Relaxed crystal structures

CsBaCrF6 (F-43m), relaxed in r2SCAN+U:
{"group": "F-43m", "cell": {"a": 8.443}, "sites": [["Cr", "4a", 0, 0, 0], ["Cs", "4c", 0.25, 0.25, 0.25], ["Ba", "4d", 0.75, 0.75, 0.75], ["F", "24f", 0.226, 0, 0]]}

CsBaCrF6 (P63mc), relaxed in r2SCAN+U:
{"group": "P6_3mc", "cell": {"a": 5.963, "c": 9.523}, "sites": [["Cr", "2b", "1/3", "2/3", 0.25], ["Ba", "2b", "1/3", "2/3", 0.8599], ["Cs", "2a", 0, 0, 0.1001], ["F", "6c", 0.1789, 0.8211, 0.3593], ["F", "6c", 0.4846, 0.5154, 0.1342]]}

CsBaCrF6 (P3m1), relaxed in r2SCAN+U:
{"group": "P3m1", "cell": {"a": 5.885, "c": 4.696}, "sites": [["Cr", "1a", 0, 0, 0], ["Cs", "1b", "1/3", "2/3", 0.7226], ["Ba", "1c", "2/3", "1/3", 0.2875], ["F", "3d", 0.1532, 0.8468, 0.2327], ["F", "3d", 0.8355, 0.1645, 0.7919]]}
